Relaxed structures from a DFT study of a regular O atom near the interface of amorphous Al2O3 on ZnO(11-20)

They can include metastable forms and reference structures, such as a clean host or a free molecule. Learned potentials proposed many of the starting structures, and made any amorphous part.

A reaction's end (Al50HO139Zn64, charge +1), relaxed in r2SCAN:
254
Lattice="11.2082 0 0 0 10.4233 0 0 0 24.4161" pbc="T T T"
Zn 7.505 2.716 0.27
O 3.916 7.175 0.522
O 9.678 1.747 0.611
Zn 3.803 5.176 0.638
O 7.556 10.071 0.592
Zn 9.548 10.215 0.599
O 7.536 4.634 0.689
Zn 1.854 2.629 0.809
O 1.851 4.621 0.771
Zn 1.967 7.921 0.779
Zn 7.625 7.95 0.829
O 1.978 9.824 0.783
Zn 3.722 0.078 0.936
O 3.768 2.085 0.859
O 9.455 7.284 0.857
Zn 9.294 5.258 0.966
O 6.726 2.098 2.188
Zn 6.73 0.141 2.304
Zn 10.348 2.531 2.272
O 4.727 4.657 2.29
Zn 6.633 5.22 2.254
Zn 4.821 7.814 2.254
O 4.88 9.805 2.316
O 10.386 9.774 2.338
Zn 1.031 10.405 2.344
O 1.038 1.969 2.406
Zn 4.882 2.694 2.397
O 10.407 4.526 2.381
O 1.122 7.186 2.443
O 6.676 7.214 2.362
Zn 10.478 7.821 2.438
Zn 1.034 5.235 2.486
O 9.48 1.968 3.943
Zn 7.622 2.63 3.852
O 7.59 4.601 3.913
O 3.92 7.207 3.909
O 7.625 9.795 3.886
Zn 3.922 10.408 3.944
Zn 9.488 10.415 3.95
O 3.919 1.969 3.951
Zn 2.042 2.573 3.988
O 2.034 4.551 4.012
Zn 3.88 5.232 3.963
Zn 9.463 5.172 4.008
O 9.491 7.15 4.004
Zn 2.058 7.839 4.027
Zn 7.629 7.81 3.965
O 2.051 9.807 3.957
O 6.733 1.958 5.512
Zn 10.454 2.566 5.542
Zn 6.705 5.191 5.547
Zn 4.857 7.79 5.545
O 4.876 9.764 5.532
O 10.464 9.754 5.538
Zn 6.736 10.402 5.532
O 1.116 1.949 5.615
Zn 4.866 2.586 5.561
O 10.449 4.541 5.592
O 4.835 4.564 5.559
Zn 1.106 5.171 5.633
O 1.122 7.149 5.625
O 6.719 7.167 5.596
Zn 10.461 7.775 5.589
Zn 1.116 10.397 5.568
Zn 7.688 2.55 7.123
O 7.665 4.526 7.142
O 7.703 9.742 7.127
Zn 3.946 10.375 7.139
O 3.944 1.93 7.177
O 9.556 1.921 7.19
Zn 2.074 2.55 7.223
O 2.058 4.526 7.237
Zn 9.534 5.144 7.223
Zn 3.919 5.163 7.189
O 3.94 7.138 7.178
O 9.539 7.122 7.209
Zn 2.072 7.764 7.229
Zn 7.679 7.767 7.195
O 2.085 9.739 7.153
Zn 9.563 10.367 7.165
Zn 6.739 5.15 8.744
O 4.951 9.713 8.7
O 6.784 1.901 8.768
Zn 10.514 2.523 8.791
Zn 4.92 2.55 8.761
O 4.87 4.525 8.809
O 10.477 4.496 8.839
O 6.771 7.124 8.846
Zn 4.899 7.743 8.78
Zn 10.504 7.725 8.794
O 10.524 9.706 8.768
Zn 6.803 10.346 8.758
Zn 1.17 10.364 8.764
O 1.179 1.915 8.881
Zn 1.139 5.112 8.869
O 1.159 7.094 8.863
O 7.678 4.489 10.33
O 2.223 9.65 10.256
Zn 4.053 10.368 10.284
O 4.006 1.919 10.384
O 9.615 1.858 10.437
Zn 7.742 2.512 10.354
Zn 3.938 5.111 10.427
O 4.015 7.085 10.421
O 9.582 7.059 10.412
Zn 2.145 7.686 10.437
O 7.75 9.684 10.361
Zn 9.59 10.318 10.365
Zn 2.134 2.528 10.507
O 2.064 4.512 10.508
Zn 9.559 5.055 10.486
Zn 7.718 7.709 10.451
O 10.819 9.579 11.853
O 5.008 9.717 11.886
Zn 1.549 10.29 11.94
O 6.788 1.853 12.013
Zn 10.649 2.366 12.036
Zn 6.78 5.094 11.973
Zn 10.53 7.538 12.033
Zn 4.872 2.487 12.059
O 10.523 4.351 12.104
O 4.886 4.5 12.113
Zn 4.883 7.716 12.071
Zn 6.9 10.242 12.065
O 1.324 1.761 12.182
Zn 1.185 5.031 12.236
O 1.249 7.114 12.203
O 6.765 7.078 12.216
H 10.662 10.072 12.677
O 7.978 4.212 13.173
O 8.179 9.229 13.188
O 2.733 9.361 13.198
O 9.314 6.576 13.262
O 3.764 1.577 13.383
O 9.223 1.615 13.417
Al 7.696 2.516 13.411
O 3.734 6.766 13.412
Al 4.221 10.295 13.442
O 2.441 4.139 13.482
Al 3.983 5.013 13.611
Al 7.851 7.515 13.6
Al 2.252 7.729 13.589
Al 9.665 4.844 13.67
Al 2.19 2.267 13.95
O 0.54 2.833 14.39
O 0.185 5.57 14.398
Al 9.286 9.845 14.389
O 5.568 9.959 14.442
O 10.892 0.173 14.52
Al 10.306 1.978 14.82
O 6.676 2.058 14.778
O 4.907 4.304 14.927
O 1.204 8.159 15.023
O 9.503 3.74 15.113
Al 10.988 7.071 15.229
O 9.718 8.313 15.157
Al 1.285 4.371 15.271
O 7.406 7.206 15.282
Al 6.63 0.383 15.465
O 2.227 0.591 15.495
Al 0.895 9.896 15.648
O 8.374 0.101 15.708
O 2.508 3.029 15.786
O 2.715 5.587 15.761
Al 6.071 3.244 15.944
Al 3.739 4.201 16.328
O 6.846 4.82 16.429
O 4.875 7.722 16.356
Al 6.204 6.496 16.461
O 10.135 1.825 16.601
Al 8.733 7.566 16.573
O 10.209 6.524 16.729
Al 3.063 1.53 16.823
Al 10.048 3.591 16.786
O 4.597 2.694 16.95
O 0.421 4.358 16.902
Al 3.397 6.77 17.035
O 6.176 0.052 17.118
Al 9.452 0.235 17.197
O 11.14 9.83 17.203
O 7.183 2.563 17.309
O 4.57 5.426 17.512
Al 4.939 9.112 17.65
O 3.714 10.402 17.7
O 1.692 6.865 17.751
O 7.334 6.99 17.784
O 8.915 8.892 17.825
Al 7.45 4.196 17.933
Al 0.186 5.903 18.026
O 9.176 4.316 18.165
Al 6.923 1.164 18.313
O 2.103 1.635 18.41
O 3.854 7.892 18.508
O 8.604 0.767 18.696
Al 10.985 9.02 18.828
O 2.779 4.183 18.869
Al 7.618 8.307 18.938
Al 1.299 3.075 19.122
Al 4.508 4.508 19.064
Al 2.732 0.139 19.157
O 10.671 7.281 19.164
Al 2.299 7.687 19.2
O 6.107 9.215 19.186
O 6.276 4.146 19.253
O 1.536 9.257 19.326
O 10.847 2.369 19.431
O 0.358 4.734 19.421
Al 9.948 3.933 19.793
O 6.212 1.502 19.986
Al 9.648 1.261 20.156
O 10.328 9.94 20.215
O 8.602 2.782 20.35
O 2.144 6.635 20.513
O 8.119 7.756 20.521
Al 5.646 10.293 20.529
Al 6.936 3.131 20.61
O 3.84 10.326 20.626
Al 2.335 4.815 20.707
Al 9.764 6.959 20.677
O 4.197 4.74 20.802
O 1.78 3.054 20.88
O 9.441 5.228 20.93
O 11.007 7.63 21.793
O 6.848 4.404 21.85
O 6.615 9.667 21.862
O 1.343 0.184 22.041
O 10.101 1.166 22.007
Al 10.852 9.919 21.972
Al 5.26 5.103 22.148
Al 7.076 7.795 22.145
Al 1.629 1.987 22.218
O 5.428 6.862 22.158
Al 1.574 7.089 22.174
Al 3.089 10.121 22.345
O 1.829 5.268 22.396
O 2.898 8.282 22.539
Al 8.628 4.947 22.55
O 3.278 1.584 22.731
O 8.459 6.8 22.796
O 8.751 3.288 23.12
Al 10.097 2.272 23.395
Al 4.547 7.939 23.419
O 0.651 2.801 23.501
O 4.594 4.179 23.524
O 10.149 9.219 23.461
O 6.103 1.586 23.628
O 10.275 5.312 23.61
Al 10.209 7.362 23.576
O 4.49 9.821 23.561
Al 6.34 10.175 23.628
Al 4.531 2.402 23.685
Al 0.82 5.056 23.789
O 6.363 8.259 23.832
O 0.851 6.975 23.937

A reaction's end (Al50HO139Zn64, charge +1), relaxed in r2SCAN:
254
Lattice="11.2082 0 0 0 10.4233 0 0 0 24.4161" pbc="T T T"
Zn 7.53 2.716 0.26
O 3.94 7.173 0.516
O 9.685 1.752 0.593
Zn 3.824 5.175 0.623
O 7.563 10.07 0.6
Zn 9.557 10.219 0.603
O 7.549 4.635 0.679
Zn 1.869 2.631 0.805
O 1.866 4.625 0.758
O 9.467 7.289 0.844
Zn 1.988 7.92 0.782
Zn 7.636 7.956 0.832
O 1.994 9.823 0.807
Zn 3.737 0.086 0.943
O 3.786 2.093 0.853
Zn 9.307 5.261 0.951
O 6.729 2.102 2.183
Zn 6.639 5.22 2.243
Zn 6.729 0.146 2.311
Zn 10.347 2.532 2.267
O 4.731 4.662 2.286
Zn 4.823 7.819 2.258
O 4.878 9.809 2.338
O 1.038 1.973 2.394
Zn 4.886 2.697 2.402
O 10.407 4.529 2.376
O 1.12 7.189 2.438
O 6.678 7.216 2.356
Zn 10.477 7.826 2.439
O 10.38 9.782 2.354
Zn 1.03 10.408 2.357
Zn 1.035 5.238 2.473
O 3.904 1.974 3.945
O 9.473 1.971 3.938
Zn 7.615 2.634 3.853
O 7.583 4.606 3.91
O 3.904 7.214 3.903
O 7.61 9.801 3.903
Zn 2.026 2.578 3.988
O 2.022 4.558 4.009
Zn 3.87 5.238 3.953
Zn 9.457 5.176 4.001
O 9.481 7.157 4.001
Zn 2.041 7.845 4.031
Zn 7.617 7.816 3.966
O 2.025 9.814 3.989
Zn 3.901 10.413 3.957
Zn 9.476 10.417 3.972
O 6.711 1.964 5.504
Zn 6.687 5.196 5.539
Zn 4.83 7.8 5.544
Zn 6.705 10.407 5.543
O 1.092 1.955 5.609
Zn 4.844 2.592 5.559
Zn 10.429 2.568 5.55
O 10.428 4.547 5.595
O 4.816 4.572 5.554
Zn 1.083 5.181 5.624
O 1.093 7.16 5.626
O 6.692 7.173 5.587
Zn 10.431 7.786 5.599
O 4.838 9.774 5.56
O 10.421 9.766 5.588
Zn 1.079 10.401 5.6
Zn 7.656 2.554 7.121
O 7.638 4.532 7.139
O 3.911 1.942 7.168
O 9.523 1.923 7.193
Zn 2.042 2.565 7.219
O 2.03 4.543 7.234
Zn 9.507 5.149 7.225
Zn 3.893 5.174 7.179
O 9.499 7.13 7.214
O 3.897 7.151 7.168
Zn 2.029 7.775 7.239
Zn 7.636 7.774 7.194
O 7.64 9.748 7.155
O 2.025 9.753 7.21
Zn 3.892 10.386 7.162
Zn 9.506 10.367 7.228
Zn 6.708 5.152 8.741
O 6.745 1.904 8.761
Zn 10.475 2.518 8.798
Zn 4.884 2.555 8.756
O 4.839 4.534 8.8
O 10.45 4.496 8.841
O 6.71 7.129 8.836
Zn 10.45 7.749 8.8
Zn 4.843 7.767 8.772
O 4.846 9.739 8.762
Zn 6.719 10.347 8.785
Zn 1.087 10.376 8.819
O 1.144 1.932 8.867
Zn 1.105 5.131 8.862
O 1.105 7.116 8.873
O 10.435 9.724 8.861
Zn 7.731 2.495 10.331
O 7.664 4.476 10.314
Zn 3.871 10.377 10.338
O 3.975 1.934 10.378
Zn 3.898 5.13 10.406
O 3.917 7.109 10.391
O 9.525 7.053 10.413
Zn 7.67 7.726 10.424
Zn 2.064 7.758 10.448
O 2.014 9.72 10.412
O 7.683 9.69 10.373
O 9.599 1.85 10.454
Zn 2.105 2.531 10.484
O 2.028 4.526 10.498
Zn 9.537 5.058 10.485
Zn 9.559 10.279 10.548
O 4.9 9.743 11.897
O 6.803 1.851 12.011
Zn 10.646 2.415 12.015
Zn 4.888 2.484 12.031
Zn 6.777 5.05 11.962
Zn 10.488 7.63 11.982
Zn 4.805 7.76 12.009
O 10.514 4.406 12.128
O 4.877 4.506 12.074
Zn 6.791 10.236 12.062
Zn 1.174 10.259 12.149
O 1.308 1.806 12.167
Zn 1.168 5.101 12.209
O 6.653 7.044 12.166
O 1.201 7.159 12.24
O 10.491 9.593 12.225
O 8.003 4.181 13.16
O 8.043 9.231 13.205
O 2.644 9.422 13.21
O 9.181 6.607 13.257
O 3.753 1.63 13.371
O 9.303 1.556 13.409
Al 7.757 2.475 13.398
O 2.446 4.206 13.438
O 3.733 6.792 13.392
Al 7.652 7.553 13.542
Al 4.143 10.333 13.491
Al 4.008 5.04 13.576
Al 2.268 7.77 13.587
Al 9.656 4.865 13.7
Al 2.195 2.396 13.798
Al 9.556 9.96 13.897
H 9.631 7.471 14.167
O 0.568 2.879 14.385
O 0.183 5.615 14.443
O 5.554 9.975 14.408
O 11.082 0.23 14.604
Al 10.387 1.941 14.843
O 6.768 2.002 14.772
O 4.941 4.302 14.878
O 9.926 8.201 14.894
O 9.527 3.728 15.118
O 1.405 8.158 15.148
Al 6.806 0.261 15.344
Al 1.299 4.366 15.292
O 7.443 7.218 15.273
Al 0.054 7.066 15.424
O 8.577 10.414 15.485
O 2.453 0.457 15.636
O 2.732 5.586 15.749
Al 1.037 9.912 15.706
O 2.543 3.022 15.76
Al 6.131 3.2 15.913
Al 3.783 4.199 16.28
O 4.931 7.719 16.312
O 6.884 4.798 16.38
Al 6.219 6.461 16.462
Al 8.745 7.528 16.535
O 10.18 1.81 16.612
Al 3.176 1.539 16.845
Al 10.07 3.566 16.795
O 10.256 6.581 16.77
O 4.655 2.723 16.932
O 0.431 4.376 16.917
Al 3.43 6.79 16.99
O 6.346 10.41 17.02
Al 9.492 0.162 17.073
O 11.178 9.752 17.193
O 7.242 2.564 17.298
O 4.611 5.44 17.473
Al 5.028 9.13 17.6
O 1.709 6.867 17.739
O 8.873 8.873 17.698
O 3.926 0.074 17.817
O 7.375 6.914 17.778
Al 7.483 4.208 17.907
Al 0.209 5.905 18.083
O 9.213 4.336 18.16
Al 7.005 1.127 18.253
O 2.163 1.628 18.409
O 3.89 7.914 18.436
O 8.686 0.726 18.627
O 2.809 4.191 18.838
Al 11.091 9.034 18.849
Al 7.657 8.282 18.888
Al 4.539 4.512 19.031
Al 1.349 3.063 19.113
O 6.16 9.206 19.147
Al 2.832 0.163 19.182
O 6.303 4.147 19.223
O 10.705 7.306 19.179
Al 2.366 7.694 19.178
O 1.629 9.276 19.315
O 10.893 2.379 19.407
O 0.408 4.739 19.455
Al 9.983 3.93 19.789
O 6.279 1.481 19.932
Al 9.693 1.25 20.101
O 10.386 9.942 20.203
O 8.641 2.768 20.311
O 2.191 6.653 20.497
O 8.148 7.77 20.488
Al 5.7 10.288 20.493
Al 6.972 3.118 20.565
Al 2.355 4.822 20.685
Al 9.781 6.973 20.689
O 3.902 10.325 20.657
O 4.223 4.749 20.771
O 1.834 3.046 20.867
O 9.469 5.232 20.912
O 6.875 4.391 21.815
O 11.04 7.645 21.791
O 6.643 9.668 21.849
O 1.38 0.182 22.041
O 10.133 1.172 21.98
Al 10.884 9.928 21.972
Al 5.289 5.096 22.121
O 5.459 6.858 22.144
Al 7.102 7.802 22.122
Al 1.66 1.987 22.211
Al 1.606 7.099 22.162
O 1.841 5.276 22.372
Al 3.13 10.123 22.354
Al 8.654 4.948 22.527
O 2.932 8.284 22.537
O 3.306 1.584 22.735
O 8.498 6.811 22.754
O 8.778 3.294 23.101
Al 10.118 2.271 23.375
Al 4.579 7.934 23.416
O 0.673 2.802 23.486
O 4.618 4.182 23.504
O 10.174 9.231 23.461
O 6.129 1.587 23.623
O 10.296 5.322 23.599
Al 10.238 7.372 23.571
O 4.519 9.818 23.579
Al 6.363 10.175 23.621
Al 4.558 2.406 23.682
Al 0.841 5.062 23.773
O 6.397 8.255 23.813
O 0.88 6.979 23.928

A reaction's end (Al50HO139Zn64, charge +1), relaxed in r2SCAN:
254
Lattice="11.2082 0 0 0 10.4233 0 0 0 24.4161" pbc="T T T"
Zn 7.532 2.714 0.256
O 3.944 7.17 0.513
O 9.692 1.747 0.591
Zn 3.828 5.172 0.619
O 7.568 10.066 0.598
Zn 9.562 10.215 0.6
O 7.552 4.631 0.68
O 3.79 2.09 0.85
Zn 1.873 2.628 0.803
O 1.871 4.622 0.757
O 9.472 7.285 0.841
Zn 1.992 7.917 0.779
Zn 7.64 7.951 0.827
O 1.999 9.819 0.808
Zn 3.742 0.083 0.939
Zn 9.311 5.257 0.946
O 6.731 2.098 2.182
Zn 6.642 5.217 2.242
Zn 6.733 0.142 2.307
Zn 10.35 2.528 2.264
O 4.734 4.658 2.284
Zn 4.826 7.816 2.254
O 4.881 9.806 2.336
O 1.042 1.97 2.392
Zn 4.889 2.693 2.399
O 10.411 4.526 2.373
O 1.123 7.186 2.436
O 6.682 7.213 2.352
Zn 10.48 7.823 2.434
O 10.383 9.778 2.353
Zn 1.034 10.405 2.355
Zn 1.038 5.235 2.469
Zn 7.619 2.63 3.849
O 3.908 1.971 3.943
O 9.477 1.967 3.935
O 7.586 4.602 3.908
Zn 3.873 5.234 3.949
O 3.907 7.211 3.9
O 7.613 9.797 3.901
Zn 2.029 2.574 3.985
O 2.025 4.554 4.006
Zn 9.46 5.173 3.996
O 9.484 7.154 3.998
Zn 2.044 7.841 4.028
Zn 7.62 7.813 3.962
O 2.028 9.811 3.989
Zn 3.904 10.41 3.953
Zn 9.48 10.413 3.97
O 6.713 1.961 5.502
Zn 10.432 2.564 5.546
Zn 6.689 5.192 5.535
Zn 4.832 7.797 5.54
Zn 6.707 10.404 5.54
O 1.095 1.952 5.607
Zn 4.846 2.589 5.556
O 10.431 4.543 5.591
O 4.818 4.569 5.551
Zn 1.086 5.177 5.62
O 1.096 7.157 5.624
O 6.694 7.169 5.584
Zn 10.434 7.783 5.594
O 4.841 9.771 5.558
O 10.424 9.763 5.589
Zn 1.082 10.398 5.599
Zn 7.659 2.55 7.118
O 7.641 4.529 7.136
O 3.914 1.939 7.166
O 9.526 1.919 7.19
Zn 2.045 2.561 7.217
O 2.033 4.54 7.23
Zn 9.509 5.145 7.219
Zn 3.895 5.171 7.175
O 3.899 7.148 7.165
O 9.501 7.126 7.21
Zn 2.031 7.772 7.236
Zn 7.639 7.772 7.189
O 2.026 9.749 7.211
O 7.643 9.746 7.153
Zn 3.893 10.383 7.159
Zn 9.509 10.364 7.229
Zn 6.71 5.149 8.736
O 6.747 1.902 8.758
Zn 10.479 2.514 8.793
Zn 4.886 2.552 8.754
O 4.842 4.531 8.796
O 10.453 4.493 8.835
O 6.715 7.127 8.833
Zn 10.45 7.745 8.793
Zn 4.849 7.765 8.765
O 4.848 9.736 8.76
Zn 6.721 10.345 8.781
Zn 1.087 10.372 8.82
O 1.147 1.927 8.866
Zn 1.109 5.127 8.858
O 1.105 7.113 8.874
O 10.435 9.719 8.866
Zn 7.733 2.492 10.327
O 7.663 4.475 10.312
Zn 3.874 10.376 10.336
O 3.978 1.932 10.377
O 9.601 1.85 10.448
Zn 3.901 5.124 10.402
O 9.524 7.042 10.414
O 3.925 7.103 10.385
Zn 7.67 7.729 10.421
Zn 2.078 7.757 10.44
O 2.017 9.717 10.414
O 7.686 9.691 10.371
Zn 2.105 2.525 10.486
O 2.031 4.52 10.492
Zn 9.537 5.043 10.478
Zn 9.56 10.283 10.555
Zn 10.533 7.653 11.924
O 4.906 9.741 11.892
O 6.804 1.858 12.009
Zn 10.643 2.4 12.021
Zn 4.886 2.481 12.033
Zn 6.772 5.042 11.96
Zn 4.805 7.759 12.005
O 10.515 4.402 12.121
O 4.874 4.503 12.073
Zn 6.795 10.248 12.059
O 1.31 1.804 12.169
Zn 1.171 5.09 12.2
O 6.657 7.04 12.162
O 1.213 7.148 12.236
O 10.499 9.585 12.227
Zn 1.182 10.26 12.157
O 8.011 4.187 13.156
O 8.044 9.233 13.194
O 2.653 9.414 13.208
O 9.178 6.603 13.262
O 3.752 1.625 13.371
O 9.309 1.57 13.399
Al 7.764 2.478 13.397
O 2.441 4.204 13.438
O 3.738 6.79 13.389
Al 7.618 7.576 13.549
Al 4.149 10.33 13.489
Al 4.005 5.037 13.577
Al 2.273 7.764 13.59
Al 9.673 4.825 13.707
Al 2.194 2.391 13.811
Al 9.569 9.884 13.938
H 9.585 7.26 14.01
O 0.559 2.877 14.383
O 0.16 5.611 14.434
O 5.565 9.97 14.399
O 11.085 0.218 14.6
Al 10.383 1.922 14.839
O 6.767 2.005 14.766
O 4.938 4.294 14.874
O 9.895 8.194 14.903
O 9.518 3.714 15.126
O 1.396 8.15 15.139
Al 6.809 0.267 15.341
Al 1.295 4.368 15.288
O 7.426 7.216 15.262
Al 0.017 7.084 15.397
O 8.579 10.419 15.485
O 2.452 0.453 15.631
O 2.731 5.583 15.742
Al 1.037 9.903 15.708
O 2.541 3.017 15.751
Al 6.129 3.198 15.911
Al 3.78 4.194 16.277
O 4.928 7.717 16.309
O 6.882 4.796 16.373
Al 6.221 6.461 16.462
Al 8.767 7.555 16.49
O 10.19 1.8 16.611
Al 3.176 1.533 16.842
Al 10.077 3.554 16.797
O 10.259 6.579 16.768
O 4.652 2.718 16.928
O 0.434 4.372 16.911
Al 3.432 6.786 16.99
O 6.345 10.412 17.015
Al 9.498 0.158 17.077
O 11.189 9.755 17.2
O 7.242 2.563 17.294
O 4.611 5.435 17.467
Al 5.033 9.125 17.6
O 1.721 6.864 17.744
O 8.877 8.877 17.688
O 3.926 0.066 17.811
O 7.381 6.916 17.765
Al 7.488 4.21 17.898
Al 0.213 5.908 18.071
O 9.216 4.328 18.156
Al 7.009 1.125 18.25
O 2.167 1.625 18.408
O 3.903 7.908 18.441
O 8.69 0.727 18.627
O 2.814 4.187 18.837
Al 7.666 8.275 18.876
Al 11.104 9.033 18.852
Al 4.544 4.509 19.028
Al 1.352 3.063 19.109
O 6.171 9.207 19.142
Al 2.838 0.161 19.181
O 6.309 4.148 19.217
O 10.713 7.307 19.176
Al 2.378 7.69 19.181
O 1.639 9.272 19.321
O 10.897 2.377 19.403
O 0.411 4.738 19.445
Al 9.988 3.93 19.784
O 6.283 1.481 19.929
Al 9.697 1.25 20.099
O 10.393 9.942 20.202
O 8.647 2.767 20.313
O 2.198 6.648 20.498
O 8.154 7.767 20.481
Al 5.709 10.286 20.489
Al 6.978 3.118 20.558
Al 2.362 4.819 20.683
Al 9.787 6.972 20.682
O 3.91 10.324 20.654
O 4.229 4.743 20.768
O 1.836 3.045 20.864
O 9.476 5.23 20.908
O 6.882 4.39 21.81
O 11.045 7.64 21.789
O 6.65 9.666 21.846
O 1.385 0.181 22.04
O 10.139 1.171 21.98
Al 10.89 9.927 21.97
Al 5.295 5.094 22.117
O 5.463 6.855 22.139
Al 7.107 7.8 22.116
Al 1.665 1.986 22.209
Al 1.611 7.095 22.161
Al 3.136 10.122 22.349
O 1.848 5.271 22.372
Al 8.659 4.946 22.521
O 2.937 8.282 22.535
O 3.311 1.583 22.731
O 8.502 6.808 22.751
O 8.782 3.294 23.102
Al 10.123 2.27 23.373
Al 4.584 7.931 23.411
O 0.678 2.802 23.485
O 4.626 4.18 23.501
O 10.18 9.228 23.459
O 6.134 1.583 23.622
O 10.3 5.32 23.595
Al 10.242 7.368 23.566
O 4.524 9.816 23.575
Al 6.368 10.171 23.617
Al 4.564 2.404 23.678
Al 0.846 5.057 23.77
O 6.401 8.252 23.809
O 0.885 6.975 23.926
